Relaxed structures from a DFT study of atomic F adsorbed on Si0.5Ge0.5(100)-(2×1), with one H on each dimer atom

They can include metastable forms and reference structures, such as a clean host or a free molecule. Learned potentials proposed many of the starting structures, and made any amorphous part.

A slab (FGe28H24Si28, net moment 1 μB), relaxed in r2SCAN+rVV10 with the first 32 atoms held:
81
Lattice="11.0667 0 0 0 11.0667 0 0 0 28" pbc="T T F"
H 3.598 0.842 5.015
H 9.121 0.841 5.006
H 4.704 1.916 5.021
H 10.257 1.954 5.036
H 0.807 3.582 5.037
H 6.372 3.599 5.017
H 1.93 4.685 5.029
H 7.483 4.721 5.046
H 9.133 6.326 5.044
H 3.584 6.371 5
H 4.724 7.489 5.036
H 10.237 7.505 5.044
H 0.831 9.102 5.049
H 6.342 9.119 5.042
H 1.928 10.234 5.017
H 7.467 10.225 5.018
Ge 2.767 0 5.959
Ge 8.3 0 5.959
Si 0 2.767 5.959
Ge 5.533 2.767 5.959
Ge 2.767 5.533 5.959
Si 8.3 5.533 5.959
Si 0 8.3 5.959
Si 5.533 8.3 5.959
Si 1.383 1.383 7.343
Ge 6.917 1.383 7.343
Si 4.15 4.15 7.343
Ge 9.683 4.15 7.343
Si 1.383 6.917 7.343
Si 6.917 6.917 7.343
Ge 4.15 9.683 7.343
Ge 9.683 9.683 7.343
Si 2.741 2.801 8.674
Si 0.037 5.517 8.704
Ge 5.529 5.538 8.722
Ge 2.753 8.279 8.741
Si 8.265 8.285 8.688
Si 5.543 11.062 8.714
Ge 11.064 0.046 8.759
Ge 8.335 2.738 8.787
Ge 4.141 1.406 10.023
Ge 9.646 6.878 10.026
Si 1.373 4.13 10.1
Si 6.934 4.165 10.054
Si 1.396 9.704 10.054
Ge 6.901 9.661 10.128
Si 9.716 1.398 10.231
Ge 4.158 6.921 10.225
Ge 5.576 2.811 11.418
Si 8.245 5.506 11.41
Ge 11.054 8.322 11.363
Si 2.77 11.061 11.357
Si 0.067 2.77 11.549
Ge 2.707 5.485 11.596
Si 5.539 8.335 11.616
Ge 8.335 11.024 11.601
Si 1.459 1.292 12.815
Si 6.971 6.881 12.842
Si 4.073 9.775 12.838
Ge 6.841 1.386 12.93
Ge 9.672 4.219 12.853
Ge 1.288 6.99 12.927
Si 9.78 9.608 12.903
Ge 4.197 4.093 12.952
Si 4.986 0.45 14.116
Ge 3.253 2.178 14.147
Si 10.527 6.054 14.136
Ge 8.801 7.789 14.121
Ge 2.256 8.883 14.126
Si 0.503 10.599 14.059
Si 5.533 5.619 14.213
Ge 8.278 2.811 14.256
F 4.512 6.674 14.893
H 9.178 1.953 15.18
H 6.242 4.951 15.339
H 5.34 0.039 15.506
H 10.864 5.66 15.535
H 0.157 11.01 15.452
H 2.825 2.514 15.584
H 8.382 8.162 15.551
H 2.628 8.571 15.579

A slab (FGe28H24Si28, net moment 1 μB), relaxed in r2SCAN+rVV10 with the first 32 atoms held:
81
Lattice="11.0667 0 0 0 11.0667 0 0 0 28" pbc="T T F"
H 3.598 0.842 5.015
H 9.121 0.841 5.006
H 4.704 1.916 5.021
H 10.257 1.954 5.036
H 0.807 3.582 5.037
H 6.372 3.599 5.017
H 1.93 4.685 5.029
H 7.483 4.721 5.046
H 9.133 6.326 5.044
H 3.584 6.371 5
H 4.724 7.489 5.036
H 10.237 7.505 5.044
H 0.831 9.102 5.049
H 6.342 9.119 5.042
H 1.928 10.234 5.017
H 7.467 10.225 5.018
Ge 2.767 0 5.959
Ge 8.3 0 5.959
Si 0 2.767 5.959
Ge 5.533 2.767 5.959
Ge 2.767 5.533 5.959
Si 8.3 5.533 5.959
Si 0 8.3 5.959
Si 5.533 8.3 5.959
Si 1.383 1.383 7.343
Ge 6.917 1.383 7.343
Si 4.15 4.15 7.343
Ge 9.683 4.15 7.343
Si 1.383 6.917 7.343
Si 6.917 6.917 7.343
Ge 4.15 9.683 7.343
Ge 9.683 9.683 7.343
Si 2.73 2.789 8.675
Si 0.045 5.526 8.703
Ge 5.533 5.535 8.72
Ge 2.756 8.275 8.743
Si 8.276 8.296 8.687
Si 5.535 11.052 8.715
Ge 11.06 0.049 8.762
Ge 8.331 2.742 8.786
Ge 4.099 1.363 10.024
Ge 9.689 6.923 10.025
Si 1.362 4.12 10.098
Si 6.934 4.166 10.058
Si 1.397 9.704 10.051
Ge 6.912 9.669 10.129
Si 9.711 1.401 10.232
Ge 4.164 6.918 10.225
Ge 5.535 2.775 11.364
Si 8.284 5.546 11.358
Ge 0.026 8.362 11.417
Si 2.735 11.018 11.409
Si 0.038 2.787 11.559
Ge 2.723 5.458 11.582
Si 5.572 8.311 11.608
Ge 8.312 11.056 11.611
Si 1.438 1.321 12.825
Si 6.99 6.84 12.837
Si 4.133 9.756 12.834
Ge 6.828 1.445 12.934
Ge 4.222 4.076 12.938
Ge 9.625 4.237 12.854
Ge 1.3 6.939 12.927
Si 9.74 9.626 12.915
Si 4.998 0.462 14.115
Ge 3.258 2.183 14.146
Si 6.056 5.083 14.101
Si 10.518 6.046 14.141
Ge 8.792 7.78 14.124
Si 11.045 0.053 14.173
Ge 7.768 3.332 14.164
Ge 2.75 8.394 14.197
F 10.02 1.108 14.852
H 3.58 7.615 15.242
H 0.698 10.467 15.302
H 5.347 0.051 15.506
H 5.708 5.498 15.491
H 10.858 5.652 15.539
H 2.84 2.529 15.583
H 8.153 3.014 15.613
H 8.364 8.145 15.554

A slab (FGe28H24Si28, net moment 1 μB), relaxed in r2SCAN+rVV10 with the first 32 atoms held:
81
Lattice="11.0667 0 0 0 11.0667 0 0 0 28" pbc="T T F"
H 3.598 0.842 5.015
H 9.121 0.841 5.006
H 4.704 1.916 5.021
H 10.257 1.954 5.036
H 0.807 3.582 5.037
H 6.372 3.599 5.017
H 1.93 4.685 5.029
H 7.483 4.721 5.046
H 9.133 6.326 5.044
H 3.584 6.371 5
H 4.724 7.489 5.036
H 10.237 7.505 5.044
H 0.831 9.102 5.049
H 6.342 9.119 5.042
H 1.928 10.234 5.017
H 7.467 10.225 5.018
Ge 2.767 0 5.959
Ge 8.3 0 5.959
Si 0 2.767 5.959
Ge 5.533 2.767 5.959
Ge 2.767 5.533 5.959
Si 8.3 5.533 5.959
Si 0 8.3 5.959
Si 5.533 8.3 5.959
Si 1.383 1.383 7.343
Ge 6.917 1.383 7.343
Si 4.15 4.15 7.343
Ge 9.683 4.15 7.343
Si 1.383 6.917 7.343
Si 6.917 6.917 7.343
Ge 4.15 9.683 7.343
Ge 9.683 9.683 7.343
Si 2.724 2.807 8.675
Si 0.053 5.509 8.704
Ge 5.548 5.528 8.721
Ge 2.738 8.284 8.741
Si 8.255 8.306 8.689
Si 5.549 11.047 8.714
Ge 0.004 0.03 8.759
Ge 8.327 2.756 8.786
Ge 4.117 1.383 9.984
Ge 9.663 6.898 9.982
Si 1.37 4.127 10.139
Si 6.952 4.181 10.092
Si 1.376 9.681 10.089
Si 9.722 1.405 10.191
Ge 4.158 6.915 10.186
Ge 6.904 9.668 10.172
Ge 5.534 2.781 11.363
Si 8.31 5.576 11.403
Ge 11.012 8.296 11.41
Si 2.763 11.054 11.357
Ge 8.343 0.028 11.602
Si 0.033 2.743 11.56
Ge 2.748 5.501 11.598
Si 5.507 8.3 11.613
Si 1.464 1.29 12.824
Si 6.946 6.852 12.844
Si 4.078 9.772 12.831
Ge 6.829 1.44 12.922
Ge 4.222 4.073 12.947
Ge 9.645 4.206 12.853
Ge 1.308 6.978 12.933
Si 9.766 9.662 12.91
Si 5.002 0.449 14.096
Ge 3.268 2.17 14.148
Si 6.059 5.071 14.118
Ge 2.267 8.881 14.127
Si 0.514 10.601 14.079
Ge 7.773 3.318 14.16
Ge 8.407 8.184 14.159
Si 0.016 5.485 14.253
F 1.063 4.43 14.894
H 10.386 6.109 15.41
H 7.701 8.844 15.36
H 5.361 0.032 15.483
H 5.719 5.481 15.512
H 0.169 11.011 15.472
H 2.868 2.484 15.594
H 8.178 2.974 15.602
H 2.667 8.544 15.572
